Relaxed structures from a DFT study of interstitial O next to interstitial O in SiC (P63mc); 4H polytype

They can include metastable forms, forms that only their symmetry keeps from distorting, and reference structures, such as a clean host or a free molecule. Many lattices were held, and may come from another functional. Learned potentials proposed many of the starting structures, and made any amorphous part.

A supercell with the defect (80 C, 2 O and 80 Si atoms, charge -1, net moment 1 μB), relaxed in HSE06:
162
Lattice="-6.1558 10.6622 0 7.6948 -2.6655 -10.0772 -12.3116 -5.3311 0" pbc="T T T"
Si -9.236 0.011 -10.071
Si -6.161 0.008 -10.075
Si -7.704 2.681 -10.067
Si -4.648 -7.964 -10.028
Si -3.141 -5.312 -10.036
O -4.673 -6.014 -9.145
C -2.636 -5.084 -8.225
C -7.681 -2.663 -8.181
C -4.594 -2.68 -8.197
C 1.562 -2.652 -8.191
C 4.607 -2.695 -8.186
C -1.442 -2.554 -8.206
C -9.217 0 -8.178
C -6.153 0.002 -8.186
C -3.074 0.001 -8.191
C 0.018 0.04 -8.197
C 3.046 0.002 -8.194
C -1.539 2.647 -8.193
C -7.699 2.688 -8.175
C -4.608 2.665 -8.186
C 1.556 2.673 -8.191
C -3.031 5.321 -8.192
C -0.01 5.27 -8.193
C -6.002 5.357 -8.2
C -6.344 -5.292 -8.099
C -10.837 2.49 -8.12
Si 0.038 -3.534 -7.559
Si -2.952 -3.397 -7.57
Si -7.69 -0.89 -7.554
Si -4.615 -0.891 -7.565
Si 1.524 -0.88 -7.56
Si -1.504 -0.83 -7.562
Si -6.156 1.78 -7.556
Si -3.079 1.768 -7.562
Si 0.016 1.794 -7.56
Si 3.087 1.776 -7.557
Si -4.544 4.44 -7.556
Si -1.529 4.409 -7.56
Si 1.552 4.44 -7.558
Si -7.488 4.472 -7.562
Si -3.078 7.09 -7.557
Si -4.902 -6.431 -7.462
Si -6.143 -3.538 -7.522
Si 4.513 -0.937 -7.533
Si -9.243 1.769 -7.519
Si -0.045 7.01 -7.532
O -3.49 -5.652 -7.239
C -9.235 -3.557 -5.661
C -3.068 -3.531 -5.683
C -10.773 -0.889 -5.662
C -7.698 -0.892 -5.658
C -4.625 -0.897 -5.672
C -1.54 -0.881 -5.666
C 1.519 -0.889 -5.662
C -6.157 1.771 -5.662
C -3.083 1.767 -5.668
C 0.002 1.779 -5.664
C -7.651 4.438 -5.67
C -4.604 4.436 -5.66
C -1.546 4.422 -5.664
C -6.154 7.109 -5.662
C -3.093 7.095 -5.659
C -7.754 -6.238 -5.643
C -6.158 -3.566 -5.635
C -12.357 1.735 -5.645
C -9.244 1.781 -5.63
C -10.949 4.338 -5.528
Si -9.297 5.285 -5.186
Si -6.223 -5.351 -4.983
Si -10.77 -2.664 -5.036
Si -7.696 -2.667 -5.028
Si -4.609 -2.673 -5.04
Si -1.537 -2.664 -5.036
Si -9.235 0.001 -5.029
Si -6.156 -0.003 -5.043
Si -3.086 -0.008 -5.05
Si -0.008 0.004 -5.034
Si 3.047 0.002 -5.027
Si -10.825 2.612 -4.981
Si -7.691 2.674 -5.039
Si -4.615 2.662 -5.039
Si -1.545 2.654 -5.041
Si -6.145 5.332 -5.03
Si -3.075 5.321 -5.032
Si -0.014 5.312 -5.039
Si -4.624 7.997 -5.034
Si -1.561 7.979 -5.022
C -10.771 -2.662 -3.152
C -4.615 -2.671 -3.153
C -12.315 0.011 -3.17
C -6.156 -0.002 -3.156
C -3.091 -0.011 -3.17
C -7.692 2.67 -3.151
C -4.615 2.663 -3.15
C -1.542 2.659 -3.159
C -9.246 5.323 -3.208
C -9.247 -5.325 -3.14
C -7.698 -2.664 -3.141
C -9.234 0 -3.143
C -0.007 -0.001 -3.149
C -10.784 2.64 -3.107
C -13.861 2.667 -3.136
C -12.346 5.337 -3.108
C -6.147 5.334 -3.146
C -3.076 5.329 -3.144
C -7.692 7.996 -3.15
C -4.618 7.999 -3.144
Si -12.313 -1.755 -2.553
Si -10.786 -4.435 -2.506
Si -7.712 -4.433 -2.494
Si -9.232 -1.773 -2.501
Si -6.15 -1.778 -2.524
Si -3.077 -1.783 -2.525
Si -13.85 0.889 -2.516
Si -10.774 0.876 -2.503
Si -7.691 0.893 -2.526
Si -4.617 0.885 -2.526
Si -1.556 0.876 -2.532
Si -15.396 3.562 -2.508
Si -12.319 3.552 -2.503
Si -9.238 3.562 -2.537
Si -6.151 3.557 -2.523
Si -3.072 3.551 -2.51
Si -10.77 6.208 -2.537
Si -7.71 6.208 -2.545
Si -4.613 6.223 -2.511
Si -6.157 8.887 -2.504
C -12.311 -1.688 -0.717
C -1.588 0.856 -0.667
C -10.769 -4.447 -0.622
C -9.222 -1.766 -0.618
C -6.136 -1.771 -0.632
C -13.85 0.906 -0.621
C -10.761 0.897 -0.613
C -7.678 0.903 -0.634
C -4.618 0.889 -0.629
C -3.06 3.55 -0.619
C -15.39 3.567 -0.613
C -12.313 3.557 -0.611
C -9.228 3.559 -0.633
C -6.144 3.561 -0.629
C -13.854 6.23 -0.603
C -10.769 6.214 -0.63
C -7.694 6.212 -0.639
C -4.605 6.226 -0.615
C -9.23 8.874 -0.629
C -6.155 8.89 -0.613
Si -13.777 -2.695 -0.006
Si -7.678 -2.649 -0.005
Si -15.378 -0.008 -0.001
Si -12.309 0.014 -0.022
Si -9.212 0.013 -0.012
Si -6.149 0.005 -0.008
Si -3.088 -0.011 -0.014
Si -10.766 2.67 -0.006
Si -7.685 2.677 -0.012
Si -4.603 2.668 -0.011
Si -12.312 5.335 -0.001
Si -9.23 5.328 -0.009
Si -6.148 5.336 -0.009
Si -10.762 7.989 -0.008
Si -7.689 7.987 -0.009
